Relaxed structures: P-4m2 CdZnTe2(100) [zincblende (110)] on P63/mmc WSe2(0001)

4 cells of CdZnTe2(100) on 12 of WSe2(0001), with [001] along [11-20]; the film is strained by +3.4% and −3.3% in the plane and −0.7% along its normal. The learned potential PET-MAD placed the film on the substrate, for up to three pairs of terminations. DFT then relaxed up to 6 Å on each side of the interface, with the rest of the substrate held and the rest of the film rigid, and the same atoms of each slab alone.

The interface (20 Cd, 96 Se, 40 Te, 48 W and 20 Zn atoms), relaxed in r2SCAN+rVV10:
224
Lattice="-6.5986 0 0 0 -17.1438 0 0 0 60.48" pbc="T T F"
Se -4.942 -16.198 6.929
Se -1.643 -16.198 6.929
Se -6.592 -13.341 6.929
Se -3.293 -13.341 6.929
Se -4.942 -10.484 6.929
Se -1.643 -10.484 6.929
Se -6.592 -7.626 6.929
Se -3.293 -7.626 6.929
Se -4.942 -4.769 6.929
Se -1.643 -4.769 6.929
Se -6.592 -1.912 6.929
Se -3.293 -1.912 6.929
W -6.595 -15.246 8.593
W -3.296 -15.246 8.593
W -4.945 -12.388 8.593
W -1.646 -12.388 8.593
W -6.595 -9.531 8.593
W -3.296 -9.531 8.593
W -4.945 -6.674 8.593
W -1.646 -6.674 8.593
W -6.595 -3.816 8.593
W -3.296 -3.816 8.593
W -4.945 -0.959 8.593
W -1.646 -0.959 8.593
Se -4.945 -16.198 10.253
Se -1.646 -16.198 10.253
Se -6.595 -13.341 10.253
Se -3.296 -13.341 10.253
Se -4.945 -10.484 10.253
Se -1.646 -10.484 10.253
Se -6.595 -7.627 10.253
Se -3.296 -7.627 10.253
Se -4.945 -4.769 10.253
Se -1.646 -4.769 10.253
Se -6.595 -1.912 10.253
Se -3.296 -1.912 10.253
Se -3.299 -15.239 13.569
Se 0 -15.239 13.569
Se -4.949 -12.382 13.569
Se -1.65 -12.382 13.569
Se -3.299 -9.524 13.569
Se 0 -9.524 13.569
Se -4.949 -6.667 13.569
Se -1.65 -6.667 13.569
Se -3.299 -3.81 13.569
Se 0 -3.81 13.569
Se -4.949 -0.952 13.569
Se -1.65 -0.952 13.569
W -4.949 -16.191 15.235
W -1.65 -16.191 15.235
W -3.299 -13.334 15.235
W 0 -13.334 15.235
W -4.949 -10.477 15.235
W -1.65 -10.477 15.235
W -3.299 -7.619 15.235
W 0 -7.619 15.235
W -4.949 -4.762 15.235
W -1.65 -4.762 15.235
W -3.299 -1.905 15.235
W 0 -1.905 15.235
Se -3.299 -15.239 16.902
Se 0 -15.239 16.902
Se -4.949 -12.382 16.902
Se -1.65 -12.382 16.902
Se -3.299 -9.524 16.902
Se 0 -9.524 16.902
Se -4.949 -6.667 16.902
Se -1.65 -6.667 16.902
Se -3.299 -3.81 16.902
Se 0 -3.81 16.902
Se -4.949 -0.952 16.902
Se -1.65 -0.952 16.902
Se -4.949 -16.191 20.111
Se -1.65 -16.191 20.111
Se -3.299 -13.334 20.111
Se 0 -13.334 20.111
Se -4.949 -10.477 20.111
Se -1.65 -10.477 20.111
Se -3.299 -7.619 20.111
Se 0 -7.619 20.111
Se -4.949 -4.762 20.111
Se -1.65 -4.762 20.111
Se -3.299 -1.905 20.111
Se 0 -1.905 20.111
W -3.299 -15.239 21.777
W 0 -15.239 21.777
W -4.949 -12.382 21.777
W -1.65 -12.382 21.777
W -3.299 -9.524 21.777
W 0 -9.524 21.777
W -4.949 -6.667 21.777
W -1.65 -6.667 21.777
W -3.299 -3.81 21.777
W 0 -3.81 21.777
W -4.949 -0.952 21.777
W -1.65 -0.952 21.777
Se -4.949 -16.191 23.443
Se -1.65 -16.191 23.443
Se -3.299 -13.334 23.443
Se 0 -13.334 23.443
Se -4.949 -10.477 23.443
Se -1.65 -10.477 23.443
Se -3.299 -7.619 23.443
Se 0 -7.619 23.443
Se -4.949 -4.762 23.443
Se -1.65 -4.762 23.443
Se -3.299 -1.905 23.443
Se 0 -1.905 23.443
Se -6.598 -15.226 26.72
Se -3.298 -15.228 26.721
Se -4.949 -12.382 26.723
Se -1.65 -12.378 26.722
Se -3.304 -9.515 26.709
Se -0.004 -9.513 26.71
Se -4.951 -6.656 26.723
Se -1.649 -6.656 26.721
Se -3.298 -3.805 26.722
Se 0 -3.811 26.721
Se -4.946 -0.942 26.709
Se -1.644 -0.942 26.707
W -4.951 -16.185 28.382
W -1.645 -16.184 28.382
W -3.297 -13.326 28.396
W -0.001 -13.327 28.393
W -4.958 -10.471 28.373
W -1.65 -10.467 28.377
W -3.3 -7.608 28.382
W -0.001 -7.615 28.386
W -4.95 -4.754 28.393
W -1.65 -4.755 28.394
W -6.593 -1.902 28.373
W -3.295 -1.89 28.375
Se -3.3 -15.243 30.047
Se -3.311 -9.52 30.019
Se -3.301 -3.784 30.045
Se -4.949 -0.947 30.045
Se -1.635 -0.948 30.03
Se -6.598 -15.234 30.059
Se -4.95 -12.368 30.059
Se -1.647 -12.362 30.054
Se -0.002 -9.519 30.053
Se -4.95 -6.663 30.059
Se -1.649 -6.666 30.055
Se 0 -3.797 30.061
Te -2.838 -13.703 33.436
Te -2.826 -5.126 33.434
Te -2.894 -0.834 33.447
Te -2.774 -9.409 33.478
Cd -4.431 -15.817 34.111
Cd -4.379 -11.54 34.079
Cd -4.385 -7.28 34.073
Cd -4.421 -3.006 34.095
Zn -1.558 -13.684 35.706
Te -6.566 -11.556 35.748
Zn -1.556 -5.138 35.709
Zn -1.582 -0.842 35.698
Te -0.016 -15.841 35.764
Zn -1.528 -9.409 35.756
Te -6.564 -7.265 35.751
Te -0.009 -2.983 35.752
Cd -4.827 -15.848 37.957
Te -2.996 -13.705 37.953
Cd -4.819 -11.567 37.964
Te -2.998 -9.418 37.969
Cd -4.816 -7.268 37.966
Te -2.996 -5.127 37.954
Cd -4.831 -2.988 37.953
Te -3.005 -0.847 37.957
Te -6.573 -15.847 40.154
Zn -1.513 -13.702 40.156
Te -6.573 -11.561 40.154
Zn -1.513 -9.416 40.156
Te -6.573 -7.275 40.154
Zn -1.513 -5.13 40.156
Te -6.573 -2.989 40.154
Zn -1.513 -0.844 40.156
Cd -4.818 -15.848 42.355
Te -3.002 -13.706 42.356
Cd -4.818 -11.562 42.355
Te -3.002 -9.42 42.356
Cd -4.818 -7.276 42.355
Te -3.002 -5.134 42.356
Cd -4.818 -2.99 42.355
Te -3.002 -0.848 42.356
Te -6.573 -15.847 44.556
Zn -1.513 -13.702 44.557
Te -6.573 -11.561 44.556
Zn -1.513 -9.416 44.557
Te -6.573 -7.275 44.556
Zn -1.513 -5.13 44.557
Te -6.573 -2.989 44.556
Zn -1.513 -0.844 44.557
Cd -4.818 -15.848 46.757
Te -3.002 -13.706 46.757
Cd -4.818 -11.562 46.757
Te -3.002 -9.42 46.757
Cd -4.818 -7.276 46.757
Te -3.002 -5.134 46.757
Cd -4.818 -2.99 46.757
Te -3.002 -0.848 46.757
Te -6.573 -15.847 48.957
Zn -1.513 -13.702 48.959
Te -6.573 -11.561 48.957
Zn -1.513 -9.416 48.959
Te -6.573 -7.275 48.957
Zn -1.513 -5.13 48.959
Te -6.573 -2.989 48.957
Zn -1.513 -0.844 48.959
Te -3.074 -13.691 51.093
Te -3.074 -9.405 51.093
Te -3.074 -5.119 51.093
Te -3.074 -0.833 51.093
Cd -4.908 -15.833 51.272
Cd -4.908 -11.547 51.272
Cd -4.908 -7.262 51.272
Cd -4.908 -2.976 51.272
Zn -1.094 -13.692 52.759
Zn -1.094 -9.406 52.759
Zn -1.094 -5.12 52.759
Zn -1.094 -0.834 52.759
Te -6.516 -15.835 53.582
Te -6.516 -11.549 53.582
Te -6.516 -7.263 53.582
Te -6.516 -2.977 53.582

The strained slab of P-4m2 CdZnTe2(100) [zincblende (110)] alone (20 Cd, 40 Te and 20 Zn atoms), relaxed in r2SCAN+rVV10:
80
Lattice="-6.5986 0 0 0 -17.1438 0 0 0 33.6" pbc="T T F"
Te -2.798 -13.699 6.721
Te -2.797 -9.412 6.719
Te -2.798 -5.127 6.721
Te -2.797 -0.841 6.721
Cd -4.324 -15.842 7.488
Cd -4.325 -11.556 7.487
Cd -4.324 -7.269 7.487
Cd -4.324 -2.983 7.487
Zn -1.517 -13.694 8.992
Zn -1.515 -9.408 8.989
Zn -1.517 -5.123 8.991
Zn -1.514 -0.836 8.99
Te -6.563 -15.838 9.086
Te -6.563 -11.552 9.086
Te -6.563 -7.266 9.086
Te -6.563 -2.981 9.087
Te -2.98 -13.705 11.24
Te -2.978 -9.419 11.239
Te -2.98 -5.134 11.24
Te -2.978 -0.848 11.239
Cd -4.798 -15.849 11.294
Cd -4.798 -11.562 11.294
Cd -4.798 -7.278 11.294
Cd -4.798 -2.991 11.294
Te -6.579 -15.859 13.453
Zn -1.519 -13.714 13.455
Te -6.579 -11.573 13.453
Zn -1.519 -9.428 13.455
Te -6.579 -7.287 13.453
Zn -1.519 -5.143 13.455
Te -6.579 -3.002 13.453
Zn -1.519 -0.857 13.455
Cd -4.824 -15.86 15.654
Te -3.007 -13.718 15.655
Cd -4.824 -11.575 15.654
Te -3.007 -9.432 15.655
Cd -4.824 -7.288 15.654
Te -3.007 -5.146 15.655
Cd -4.824 -3.003 15.654
Te -3.007 -0.86 15.655
Te -6.579 -15.859 17.854
Zn -1.519 -13.714 17.856
Te -6.579 -11.573 17.854
Zn -1.519 -9.428 17.856
Te -6.579 -7.287 17.854
Zn -1.519 -5.143 17.856
Te -6.579 -3.002 17.854
Zn -1.519 -0.857 17.856
Cd -4.824 -15.86 20.055
Te -3.007 -13.718 20.056
Cd -4.824 -11.575 20.055
Te -3.007 -9.432 20.056
Cd -4.824 -7.288 20.055
Te -3.007 -5.146 20.056
Cd -4.824 -3.003 20.055
Te -3.007 -0.86 20.056
Te -6.579 -15.859 22.256
Zn -1.519 -13.714 22.258
Te -6.579 -11.573 22.256
Zn -1.519 -9.428 22.258
Te -6.579 -7.287 22.256
Zn -1.519 -5.143 22.258
Te -6.579 -3.002 22.256
Zn -1.519 -0.857 22.258
Te -3.079 -13.703 24.392
Te -3.079 -9.418 24.392
Te -3.079 -5.131 24.392
Te -3.079 -0.846 24.392
Cd -4.914 -15.846 24.571
Cd -4.914 -11.56 24.571
Cd -4.914 -7.274 24.571
Cd -4.914 -2.988 24.571
Zn -1.1 -13.704 26.058
Zn -1.1 -9.418 26.058
Zn -1.1 -5.133 26.058
Zn -1.1 -0.847 26.058
Te -6.521 -15.847 26.881
Te -6.521 -11.562 26.881
Te -6.521 -7.276 26.881
Te -6.521 -2.99 26.881

The interface (20 Cd, 96 Se, 40 Te, 48 W and 20 Zn atoms), relaxed in r2SCAN+rVV10:
224
Lattice="-6.5986 0 0 0 -17.1438 0 0 0 60.48" pbc="T T F"
Se -4.942 -16.198 6.866
Se -1.643 -16.198 6.866
Se -6.592 -13.341 6.866
Se -3.293 -13.341 6.866
Se -4.942 -10.484 6.866
Se -1.643 -10.484 6.866
Se -6.592 -7.626 6.866
Se -3.293 -7.626 6.866
Se -4.942 -4.769 6.866
Se -1.643 -4.769 6.866
Se -6.592 -1.912 6.866
Se -3.293 -1.912 6.866
W -6.595 -15.246 8.529
W -3.296 -15.246 8.529
W -4.945 -12.388 8.529
W -1.646 -12.388 8.529
W -6.595 -9.531 8.529
W -3.296 -9.531 8.529
W -4.945 -6.674 8.529
W -1.646 -6.674 8.529
W -6.595 -3.816 8.529
W -3.296 -3.816 8.529
W -4.945 -0.959 8.529
W -1.646 -0.959 8.529
Se -4.945 -16.198 10.19
Se -1.646 -16.198 10.19
Se -6.595 -13.341 10.19
Se -3.296 -13.341 10.19
Se -4.945 -10.484 10.19
Se -1.646 -10.484 10.19
Se -6.595 -7.627 10.19
Se -3.296 -7.627 10.19
Se -4.945 -4.769 10.19
Se -1.646 -4.769 10.19
Se -6.595 -1.912 10.19
Se -3.296 -1.912 10.19
Se -3.299 -15.239 13.506
Se 0 -15.239 13.506
Se -4.949 -12.382 13.506
Se -1.65 -12.382 13.506
Se -3.299 -9.524 13.506
Se 0 -9.524 13.506
Se -4.949 -6.667 13.506
Se -1.65 -6.667 13.506
Se -3.299 -3.81 13.506
Se 0 -3.81 13.506
Se -4.949 -0.952 13.506
Se -1.65 -0.952 13.506
W -4.949 -16.191 15.172
W -1.65 -16.191 15.172
W -3.299 -13.334 15.172
W 0 -13.334 15.172
W -4.949 -10.477 15.172
W -1.65 -10.477 15.172
W -3.299 -7.619 15.172
W 0 -7.619 15.172
W -4.949 -4.762 15.172
W -1.65 -4.762 15.172
W -3.299 -1.905 15.172
W 0 -1.905 15.172
Se -3.299 -15.239 16.838
Se 0 -15.239 16.838
Se -4.949 -12.382 16.838
Se -1.65 -12.382 16.838
Se -3.299 -9.524 16.838
Se 0 -9.524 16.838
Se -4.949 -6.667 16.838
Se -1.65 -6.667 16.838
Se -3.299 -3.81 16.838
Se 0 -3.81 16.838
Se -4.949 -0.952 16.838
Se -1.65 -0.952 16.838
Se -4.949 -16.191 20.047
Se -1.65 -16.191 20.047
Se -3.299 -13.334 20.047
Se 0 -13.334 20.047
Se -4.949 -10.477 20.047
Se -1.65 -10.477 20.047
Se -3.299 -7.619 20.047
Se 0 -7.619 20.047
Se -4.949 -4.762 20.047
Se -1.65 -4.762 20.047
Se -3.299 -1.905 20.047
Se 0 -1.905 20.047
W -3.299 -15.239 21.714
W 0 -15.239 21.714
W -4.949 -12.382 21.714
W -1.65 -12.382 21.714
W -3.299 -9.524 21.714
W 0 -9.524 21.714
W -4.949 -6.667 21.714
W -1.65 -6.667 21.714
W -3.299 -3.81 21.714
W 0 -3.81 21.714
W -4.949 -0.952 21.714
W -1.65 -0.952 21.714
Se -4.949 -16.191 23.38
Se -1.65 -16.191 23.38
Se -3.299 -13.334 23.38
Se 0 -13.334 23.38
Se -4.949 -10.477 23.38
Se -1.65 -10.477 23.38
Se -3.299 -7.619 23.38
Se 0 -7.619 23.38
Se -4.949 -4.762 23.38
Se -1.65 -4.762 23.38
Se -3.299 -1.905 23.38
Se 0 -1.905 23.38
Se -3.315 -15.25 26.665
Se -0.017 -15.247 26.665
Se -4.969 -12.384 26.654
Se -1.669 -12.385 26.653
Se -3.316 -9.524 26.662
Se -0.015 -9.524 26.662
Se -4.963 -6.678 26.664
Se -1.663 -6.672 26.666
Se -3.312 -3.813 26.654
Se -0.011 -3.813 26.652
Se -4.964 -0.951 26.66
Se -1.665 -0.954 26.662
W -4.966 -16.196 28.334
W -1.665 -16.196 28.336
W -3.322 -13.34 28.318
W -0.016 -13.337 28.321
W -4.965 -10.483 28.325
W -1.666 -10.477 28.322
W -3.314 -7.622 28.334
W -0.015 -7.623 28.336
W -4.96 -4.77 28.318
W -1.662 -4.76 28.322
W -3.317 -1.91 28.323
W -0.011 -1.909 28.322
Se -3.316 -15.239 30
Se -0.016 -15.236 29.998
Se -4.967 -12.387 29.994
Se -1.674 -12.386 29.964
Se -3.316 -9.532 29.997
Se -0.014 -9.535 29.995
Se -4.963 -6.667 30.002
Se -1.665 -6.657 29.992
Se -3.316 -3.814 29.988
Se -0.004 -3.814 29.978
Se -4.964 -0.959 29.999
Se -1.666 -0.969 29.986
Te -1.37 -8.153 33.448
Te -1.367 -16.72 33.453
Te -1.308 -12.44 33.514
Te -1.407 -3.866 33.459
Zn -2.535 -14.574 34.28
Zn -2.534 -10.302 34.275
Zn -2.577 -6.02 34.267
Zn -2.575 -1.709 34.266
Cd -6.349 -16.72 35.743
Cd -6.351 -8.161 35.738
Cd -6.361 -3.868 35.729
Cd -6.319 -12.44 35.812
Te -4.505 -14.591 35.96
Te -4.505 -10.29 35.957
Te -4.533 -6.012 35.96
Te -4.532 -1.725 35.959
Te -1.421 -16.738 38.056
Zn -2.973 -14.6 38.133
Te -1.434 -12.447 38.078
Zn -2.974 -10.293 38.131
Te -1.42 -8.156 38.055
Zn -2.979 -6.015 38.126
Te -1.424 -3.875 38.053
Zn -2.98 -1.736 38.125
Cd -6.301 -16.732 40.295
Te -4.484 -14.589 40.296
Cd -6.301 -12.446 40.295
Te -4.484 -10.304 40.296
Cd -6.301 -8.16 40.295
Te -4.484 -6.018 40.296
Cd -6.301 -3.874 40.295
Te -4.484 -1.732 40.296
Te -1.457 -16.731 42.496
Zn -2.996 -14.586 42.497
Te -1.457 -12.445 42.496
Zn -2.996 -10.3 42.497
Te -1.457 -8.159 42.496
Zn -2.996 -6.014 42.497
Te -1.457 -3.873 42.496
Zn -2.996 -1.728 42.497
Cd -6.301 -16.732 44.696
Te -4.484 -14.589 44.697
Cd -6.301 -12.446 44.696
Te -4.484 -10.304 44.697
Cd -6.301 -8.16 44.696
Te -4.484 -6.018 44.697
Cd -6.301 -3.874 44.696
Te -4.484 -1.732 44.697
Te -1.457 -16.731 46.897
Zn -2.996 -14.586 46.899
Te -1.457 -12.445 46.897
Zn -2.996 -10.3 46.899
Te -1.457 -8.159 46.897
Zn -2.996 -6.014 46.899
Te -1.457 -3.873 46.897
Zn -2.996 -1.728 46.899
Cd -6.301 -16.732 49.098
Te -4.484 -14.589 49.099
Cd -6.301 -12.446 49.098
Te -4.484 -10.304 49.099
Cd -6.301 -8.16 49.098
Te -4.484 -6.018 49.099
Cd -6.301 -3.874 49.098
Te -4.484 -1.732 49.099
Te -1.479 -16.722 51.286
Te -1.479 -12.436 51.286
Te -1.479 -8.15 51.286
Te -1.479 -3.864 51.286
Zn -3.039 -14.577 51.355
Zn -3.039 -10.291 51.355
Zn -3.039 -6.005 51.355
Zn -3.039 -1.719 51.355
Cd -5.838 -16.724 52.882
Cd -5.838 -12.438 52.882
Cd -5.838 -8.152 52.882
Cd -5.838 -3.866 52.882
Te -4.309 -14.581 53.636
Te -4.309 -10.295 53.636
Te -4.309 -6.01 53.636
Te -4.309 -1.724 53.636

The strained slab of P-4m2 CdZnTe2(100) [zincblende (110)] alone (20 Cd, 40 Te and 20 Zn atoms), relaxed in r2SCAN+rVV10:
80
Lattice="-6.5986 0 0 0 -17.1438 0 0 0 33.6" pbc="T T F"
Te -1.377 -16.725 6.715
Te -1.377 -12.441 6.714
Te -1.379 -8.154 6.717
Te -1.378 -3.867 6.715
Zn -2.549 -14.583 7.554
Zn -2.549 -10.297 7.556
Zn -2.549 -6.01 7.556
Zn -2.549 -1.724 7.555
Cd -6.341 -16.724 9
Cd -6.341 -12.439 9
Cd -6.341 -8.153 9.001
Cd -6.341 -3.868 9
Te -4.519 -14.582 9.231
Te -4.519 -10.296 9.232
Te -4.519 -6.011 9.232
Te -4.52 -1.725 9.232
Te -1.427 -16.738 11.311
Te -1.427 -12.452 11.31
Te -1.427 -8.166 11.311
Te -1.427 -3.88 11.311
Zn -2.972 -14.594 11.391
Zn -2.971 -10.308 11.392
Zn -2.972 -6.022 11.392
Zn -2.972 -1.737 11.391
Cd -6.307 -16.746 13.544
Te -4.49 -14.603 13.545
Cd -6.307 -12.46 13.544
Te -4.49 -10.318 13.545
Cd -6.307 -8.174 13.544
Te -4.49 -6.032 13.545
Cd -6.307 -3.888 13.544
Te -4.49 -1.746 13.545
Te -1.463 -16.745 15.745
Zn -3.002 -14.6 15.747
Te -1.463 -12.459 15.745
Zn -3.002 -10.314 15.747
Te -1.463 -8.173 15.745
Zn -3.002 -6.028 15.747
Te -1.463 -3.887 15.745
Zn -3.002 -1.742 15.747
Cd -6.307 -16.746 17.946
Te -4.49 -14.603 17.947
Cd -6.307 -12.46 17.946
Te -4.49 -10.318 17.947
Cd -6.307 -8.174 17.946
Te -4.49 -6.032 17.947
Cd -6.307 -3.888 17.946
Te -4.49 -1.746 17.947
Te -1.463 -16.745 20.147
Zn -3.002 -14.6 20.148
Te -1.463 -12.459 20.147
Zn -3.002 -10.314 20.148
Te -1.463 -8.173 20.147
Zn -3.002 -6.028 20.148
Te -1.463 -3.887 20.147
Zn -3.002 -1.742 20.148
Cd -6.307 -16.746 22.348
Te -4.49 -14.603 22.349
Cd -6.307 -12.46 22.348
Te -4.49 -10.318 22.349
Cd -6.307 -8.174 22.348
Te -4.49 -6.032 22.349
Cd -6.307 -3.888 22.348
Te -4.49 -1.746 22.349
Te -1.485 -16.736 24.536
Te -1.485 -12.45 24.536
Te -1.485 -8.164 24.536
Te -1.485 -3.878 24.536
Zn -3.045 -14.591 24.605
Zn -3.045 -10.305 24.605
Zn -3.045 -6.019 24.605
Zn -3.045 -1.733 24.605
Cd -5.844 -16.738 26.132
Cd -5.844 -12.452 26.132
Cd -5.844 -8.166 26.132
Cd -5.844 -3.88 26.132
Te -4.315 -14.595 26.886
Te -4.315 -10.309 26.886
Te -4.315 -6.024 26.886
Te -4.315 -1.738 26.886
